Relaxed crystal structures

W3MnB4 (Imm2), relaxed in PBEsol:
{"group": "Imm2", "cell": {"a": 3.087, "b": 3.072, "c": 16.486}, "sites": [["Mn", "2a", 0, 0, 0.069], ["W", "2a", 0, 0, 0.6749], ["W", "2b", 0, 0.5, 0.4312], ["W", "2b", 0, 0.5, 0.8242], ["B", "2b", 0, 0.5, 0.9766], ["B", "2a", 0, 0, 0.5376], ["B", "2a", 0, 0, 0.2149], ["B", "2b", 0, 0.5, 0.2796]]}
